Relaxed surfaces of Ag2CO3 (P31c)

Miller indices refer to the conventional cell with roughly a = 9.3 Å, c = 6.1 Å. A slab's termination, or an adsorbate's site, needn't be the most stable one. Unless it was free, the lattice is the bulk crystal's, which may come from another functional.

A (0001) slab (24 Ag, 12 C and 36 O atoms), relaxed in r2SCAN with the first 21 atoms held:
72
Lattice="9.3068 0 0 -4.6534 8.0599 0 0 0 26.1081" pbc="T T F"
Ag -1.456 2.819 12.015
Ag 2.94 5.389 12.015
Ag -1.484 7.912 12.015
C 0 0 12.766
O 1.127 0.616 12.769
O 8.21 0.668 12.769
O 4.624 6.776 12.769
Ag 1.273 2.692 13.339
Ag -2.959 5.612 13.339
Ag 1.686 7.816 13.339
O 3.618 1.916 13.642
O 5.839 2.175 13.642
O 4.504 3.969 13.642
C 4.653 2.687 13.652
O -1.078 4.672 13.725
O 1.146 4.791 13.725
C 0 5.373 13.727
O -0.068 6.657 13.725
Ag 3.169 0.148 15.085
Ag 7.594 2.671 15.085
Ag 3.197 5.241 15.085
O -0.1 4.089 7.413
C 0 5.373 7.416
O 1.162 5.929 7.413
O -1.063 6.102 7.413
Ag 1.755 3.079 7.531
Ag -2.864 5.001 7.531
Ag 1.109 8.04 7.531
O 3.576 1.981 7.552
O 5.803 2.106 7.552
C 4.653 2.687 7.555
O 4.582 3.973 7.552
Ag 3.279 0.04 8.987
Ag 7.633 2.82 8.987
Ag 3.048 5.2 8.987
C 0 0 9.471
O 0.011 1.285 9.471
O -3.546 7.408 9.471
O 3.535 7.427 9.471
Ag 6.416 0.264 10.374
Ag 1.674 2.372 10.374
Ag 5.871 5.424 10.374
O -0.157 4.092 10.53
C 0 5.373 10.54
O 1.188 5.878 10.53
O -1.031 6.15 10.53
O 4.607 1.402 10.668
C 4.653 2.687 10.674
O 5.79 3.289 10.668
O 3.564 3.37 10.668
C 0 0 15.565
O 0.072 1.283 15.555
O -3.578 7.356 15.555
O 3.506 7.48 15.555
Ag 6.404 0.329 16.501
Ag 1.736 2.35 16.501
Ag 5.82 5.381 16.501
O -0.065 4.087 16.826
C 0 5.373 16.849
O 1.147 5.961 16.826
O -1.082 6.073 16.826
O 4.581 1.401 16.913
C 4.653 2.687 16.916
O 5.803 3.267 16.913
O 3.576 3.392 16.913
Ag -1.18 2.524 17.925
Ag 3.058 5.776 17.925
Ag -1.878 7.82 17.925
C 0 0 18.605
O 8.101 0.463 18.599
O 1.004 0.813 18.599
O 4.855 6.785 18.599

A (10-10) slab (24 Ag, 12 C and 36 O atoms), relaxed in r2SCAN with the first 38 atoms held:
72
Lattice="6.1389 0 0 0 9.3068 0 0 0 31.8551" pbc="T T F"
O 4.693 0.15 11.837
O 1.624 4.803 11.958
O 4.776 5.731 12.54
O 4.776 3.508 12.658
Ag 6.135 1.456 13.109
C 1.634 4.653 13.241
C 4.778 4.653 13.241
Ag 1.32 8.034 13.236
Ag 3.066 1.713 13.257
Ag 4.39 7.612 13.479
O 1.624 3.468 13.752
O 1.624 5.689 14.012
O 4.776 4.722 14.525
O 3.82 0.03 14.644
O 0.751 1.097 15.26
O 0.751 8.18 15.312
Ag 4.39 2.967 15.684
Ag 3.066 6.137 15.779
C 0.747 0 15.928
C 3.816 0 15.928
Ag 6.135 6.137 16.076
Ag 1.32 2.967 16.171
O 3.82 8.18 16.544
O 3.82 1.097 16.595
O 0.751 0.03 17.211
O 1.706 4.722 17.331
O 4.693 5.689 17.843
O 4.693 3.468 18.103
Ag 1.32 7.612 18.376
Ag 6.135 1.713 18.598
C 1.709 4.653 18.614
C 4.703 4.653 18.614
Ag 4.39 8.034 18.619
Ag 3.066 1.456 18.747
O 1.706 3.508 19.197
O 1.706 5.731 19.315
O 4.693 4.803 19.897
O 1.624 0.15 20.018
O 1.203 5.7 7.227
O 0.782 3.536 7.393
C 1.078 4.645 7.92
Ag 1.451 7.459 8.298
Ag 0.015 1.859 8.451
O 1.279 4.74 9.244
O 1.543 0.026 9.27
O 4.634 0.756 9.673
O 4.609 7.91 10.202
Ag 1.586 2.988 10.454
Ag 6.092 6.157 10.508
C 1.614 9.266 10.539
Ag 4.589 2.745 10.643
Ag 3.024 6.187 10.577
C 4.661 9.13 10.583
O 1.608 8.124 11.138
O 1.682 1.031 11.262
O 4.751 1.031 20.593
O 4.677 8.124 20.717
Ag 1.52 2.745 21.212
Ag 3.022 6.157 21.347
Ag 6.093 6.187 21.279
C 1.592 9.13 21.272
C 4.684 9.266 21.316
Ag 4.656 2.988 21.402
O 1.539 7.91 21.653
O 1.564 0.756 22.182
O 4.612 0.026 22.585
O 4.348 4.74 22.611
Ag 3.084 1.859 23.404
Ag 4.52 7.459 23.558
C 4.148 4.645 23.935
O 3.851 3.536 24.462
O 4.272 5.7 24.628

A (0001) slab (24 Ag, 12 C and 36 O atoms), relaxed in r2SCAN with the first 25 atoms held:
72
Lattice="9.3068 0 0 -4.6534 8.0599 0 0 0 26.763" pbc="T T F"
Ag 3.169 0.148 11.712
Ag 7.594 2.671 11.712
Ag 3.197 5.241 11.712
C 0 0 12.462
O -0.03 1.284 12.466
O -3.527 7.444 12.466
O 3.557 7.392 12.466
Ag 6.339 0.244 13.036
Ag 1.695 2.448 13.036
Ag 5.926 5.368 13.036
O -0.15 4.091 13.339
C 0 5.373 13.349
O 1.186 5.885 13.339
O -1.036 6.144 13.339
O 4.585 1.403 13.421
C 4.653 2.687 13.424
O 5.799 3.269 13.421
O 3.576 3.388 13.421
Ag -1.456 2.819 14.781
Ag 2.94 5.389 14.781
Ag -1.484 7.912 14.781
C 0 0 15.532
O 1.127 0.616 15.535
O 8.21 0.668 15.535
O 4.624 6.776 15.535
O 0.553 4.213 7.558
C 0 5.373 7.55
O -1.281 5.474 7.558
O 0.728 6.432 7.558
Ag -0.709 2.737 8.441
Ag 2.638 6.077 8.441
Ag -1.929 7.306 8.441
C 0 0 9.274
O 1.168 0.547 9.275
O 8.249 0.738 9.275
O 4.543 6.775 9.275
Ag 6.155 0.013 10.025
Ag 1.587 2.723 10.025
Ag 6.218 5.324 10.025
O 3.707 1.812 10.202
O 5.884 2.304 10.202
C 4.653 2.687 10.215
O 4.37 3.943 10.202
O -1.054 4.634 10.51
O 1.167 4.831 10.51
C 0 5.373 10.514
O -0.114 6.656 10.51
Ag 1.237 2.768 16.025
Ag -2.875 5.605 16.025
Ag 1.638 7.747 16.025
O 3.556 2.008 16.282
O 5.79 2.075 16.282
C 4.653 2.687 16.29
O 4.614 3.977 16.282
O 1.075 4.668 17.114
O -1.149 4.795 17.114
C 0 5.373 17.11
O 0.074 6.657 17.114
Ag 3.051 0.136 17.633
Ag 7.663 2.575 17.633
Ag 3.246 5.349 17.633
C 0 0 18.789
O -0.045 1.287 18.794
O 3.562 7.377 18.794
O -3.517 7.456 18.794
Ag 6.387 0.395 18.974
Ag 1.802 2.331 18.974
Ag 5.771 5.334 18.974
O 4.551 1.402 19.281
C 4.653 2.687 19.28
O 5.817 3.24 19.281
O 3.592 3.418 19.281

A (10-12) slab (48 Ag, 24 C and 72 O atoms), relaxed in r2SCAN with the first 59 atoms held:
144
Lattice="9.3068 0 0 0 17.2492 0 0 0 25.9268" pbc="T T F"
O 8.229 7.159 11.006
O 1.146 7.269 10.964
Ag 7.823 10.947 11.019
Ag 3.169 2.045 11.125
O 4.504 15.21 11.136
O 4.504 6.472 11.18
O 4.624 12.276 11.32
Ag 1.273 5.17 11.351
Ag 6.348 13.567 11.438
O 8.21 3.076 11.539
O 1.146 14.472 11.506
O 8.229 14.582 11.464
O 1.127 3.028 11.557
C 4.653 5.277 11.646
C 0 13.928 11.716
C 0 2.451 11.773
O 5.839 4.795 11.818
C 4.653 11.075 11.773
O 3.618 4.553 11.91
O 3.557 10.453 12.014
O 5.78 10.501 11.996
Ag 7.594 16.937 12.022
Ag 3.197 8.174 12.075
O 9.277 1.252 12.233
Ag 1.686 11.507 12.222
O 9.239 12.728 12.17
Ag 6.339 2.427 12.396
Ag 3.197 14.535 12.937
Ag 7.594 5.772 12.99
Ag 1.695 0.367 13.18
O 4.585 1.481 13.169
Ag 5.926 8.764 13.267
O 8.271 9.597 13.274
O 1.186 9.355 13.366
C 4.653 0.282 13.628
C 0 8.88 13.558
O 5.799 16.986 13.833
Ag 3.169 3.415 13.887
O 3.576 16.876 13.875
O 9.157 7.678 14.005
Ag 7.823 11.762 13.993
O 9.157 16.189 14.048
O 9.277 4.744 14.188
Ag 5.926 14.887 14.219
Ag 1.695 6.035 14.306
O 3.576 7.05 14.332
O 5.799 6.94 14.374
O 5.78 12.745 14.426
O 3.557 12.793 14.407
C 0 14.994 14.514
C 0 3.543 14.642
C 4.653 6.396 14.584
C 4.653 12.168 14.642
O 1.186 14.512 14.687
O 8.271 14.27 14.779
Ag 7.851 0.642 14.944
O 8.21 2.92 14.883
O 1.127 2.969 14.864
Ag 2.94 9.405 14.891
O 3.835 14.832 7.297
O 8.426 7.582 7.535
C 4.867 15.596 7.646
O 4.774 16.842 7.638
Ag 3.8 12.704 7.695
Ag 6.802 6.297 7.933
C 0.254 7.016 7.931
O 1.305 7.721 7.89
O 5.972 14.998 7.939
Ag 1.82 14.93 8.011
Ag 3.177 1.067 8.255
O 0.226 5.796 8.32
O 3.587 4.846 8.393
Ag 7.824 9.541 8.377
O 3.659 10.679 8.402
O 9.268 2.586 8.516
Ag 1.741 3.758 8.506
O 5.806 4.574 8.546
O 5.885 10.693 8.519
Ag 6.416 12.953 8.504
O 9.255 13.963 8.465
C 4.615 4.141 8.673
C 4.769 10.091 8.719
C 0.137 12.732 8.829
O 1.043 0.654 8.892
C 9.262 1.363 8.857
O 8.414 11.96 8.951
O 4.46 2.918 9.097
Ag 3.098 7.078 9.124
O 1.309 12.273 9.056
O 8.16 0.786 9.193
O 4.712 8.918 9.235
Ag 7.741 15.8 9.203
Ag 6.314 1.865 9.322
Ag 1.789 9.818 9.351
Ag 8.123 4.636 9.814
Ag 2.941 13.441 10.245
Ag 6.331 7.939 10.321
O 9.272 9.057 10.407
Ag 1.134 16.348 10.407
O 3.497 17.106 10.548
O 5.728 17.018 10.682
C 0.004 7.833 10.797
C 4.586 16.458 10.786
Ag 6.379 4.027 14.925
O 4.582 5.181 14.995
O 4.643 10.947 15.064
Ag 1.629 12.142 15.21
Ag 7.996 6.626 15.638
Ag 2.791 15.888 15.993
Ag 6.377 10.408 16.234
Ag 1.175 1.263 16.27
O 9.225 11.371 16.294
O 3.382 2.264 16.483
Ag 7.429 13.288 16.747
O 4.414 0.307 16.77
C 4.417 1.572 16.845
C 9.246 10.2 16.826
O 1.02 9.52 16.896
Ag 2.899 4.389 17.019
Ag 5.996 15.745 17.148
Ag 0.944 7.406 17.217
O 5.48 2.201 17.279
O 7.915 5.086 17.283
O 8.132 9.738 17.303
O 4.286 14.432 17.297
O 7.918 16.732 17.267
O 0.832 5.304 17.447
O 0.848 16.677 17.358
Ag 7.752 1.79 17.537
O 3.286 6.69 17.528
C 4.381 13.171 17.532
C 9.031 16.082 17.459
C 9.072 4.567 17.557
O 4.623 8.506 17.598
Ag 3.495 10.332 17.586
O 5.473 12.534 17.585
Ag 5.606 4.343 17.684
C 4.409 7.235 17.705
O 3.255 12.518 17.732
Ag 1.54 13.81 17.672
O 8.979 14.836 17.763
O 9.214 3.363 17.921
Ag 7.194 7.856 17.928
O 5.467 6.514 18.006

A (10-11) slab (36 Ag, 18 C and 54 O atoms), relaxed in r2SCAN with the first 43 atoms held:
108
Lattice="9.3068 0 0 4.6534 10.1316 0 0 0 28.92" pbc="T T F"
Ag 6.339 8.046 11.535
O 4.504 3.406 11.592
O 9.277 6.873 11.712
Ag 7.594 5.313 11.953
O 8.229 2.896 12.084
O 10.453 2.802 12.155
Ag 6.348 1.915 12.346
C 9.307 2.34 12.51
O 4.585 7.357 12.545
O 4.624 0.644 12.598
Ag 12.476 9.415 12.686
Ag 11.002 6.292 12.871
O 9.239 1.318 13.286
C 4.653 6.337 13.324
C 9.307 9.752 13.373
Ag 3.197 3.268 13.51
Ag 1.686 0.162 13.682
O 3.576 5.778 13.747
O 5.799 5.872 13.675
O 10.433 9.264 13.749
O 8.21 9.223 13.781
O 9.157 5.169 14.108
Ag 7.851 7.055 14.484
Ag 5.926 3.969 14.64
C 9.307 4.155 14.893
O 10.492 3.742 15.195
O 12.924 8.759 15.231
Ag 7.823 0.907 15.308
O 3.557 2.013 15.413
O 5.78 1.972 15.445
O 8.271 3.535 15.352
O 5.839 8.553 15.389
Ag 10.579 7.958 15.46
C 4.653 8.152 15.707
C 4.653 1.48 15.815
Ag 2.94 5.01 16.042
Ag 1.686 1.634 16.419
O 4.504 7.126 16.476
O 4.624 0.461 16.596
Ag 7.594 9.033 16.836
O 10.453 6.522 17.039
O 8.229 6.616 16.967
Ag 6.348 5.635 17.23
O 13.018 9.242 7.182
O 5.901 9.444 7.473
Ag 11.321 8.135 7.611
C 4.82 8.819 7.65
O 4.718 3.765 7.857
O 9.476 7.173 7.905
O 3.797 1.712 8.017
Ag 3.481 5.643 8.055
C 4.779 2.56 8.182
O 4.797 7.683 8.348
Ag 1.763 1.912 8.505
C 9.466 6.026 8.473
Ag 7.94 9.423 8.464
O 10.542 5.336 8.631
O 5.884 2.074 8.687
Ag 6.602 6.718 8.769
O 8.353 5.545 8.918
O 9.17 1.531 9.404
Ag 7.621 3.389 9.443
Ag 5.854 0.166 9.56
C 9.26 0.491 10.168
Ag 12.575 7.433 10.324
Ag 10.562 4.093 10.418
O 12.835 9.997 10.496
O 1.096 0.084 10.596
O 5.773 4.954 10.594
O 3.542 5.129 10.562
O 10.454 8.425 10.629
O 8.237 8.51 10.613
C 4.616 4.506 10.908
Ag 3.021 1.341 10.997
C 9.322 7.931 10.979
C 9.302 6.04 17.368
Ag 7.649 3.003 17.463
O 9.244 0.986 17.589
O 4.663 4.321 17.567
Ag 11.036 10.052 17.66
O 9.231 4.974 18.089
C 4.629 9.994 18.219
C 4.7 3.336 18.39
Ag 3.337 6.85 18.428
O 12.865 9.334 18.474
Ag 11.134 4.155 18.6
O 5.763 9.506 18.592
O 5.778 2.719 18.688
O 3.589 2.969 18.955
Ag 2.719 0.899 19.113
O 8.999 9.345 19.264
Ag 6.103 7.532 19.411
C 9.249 8.345 20.006
O 8.447 7.34 20.068
O 6.147 5.543 20.446
O 1.218 2.275 20.747
Ag 8.625 5.289 20.703
O 4.078 6.291 20.706
O 10.349 8.319 20.711
Ag 11.58 10.078 20.659
O 8.699 1.07 20.76
Ag 11.167 6.193 20.817
C 9.254 2.195 20.946
C 4.97 5.383 20.923
Ag 6.346 2.762 20.983
O 8.562 3.227 21.323
Ag 2.682 3.624 21.422
O 4.698 4.321 21.61
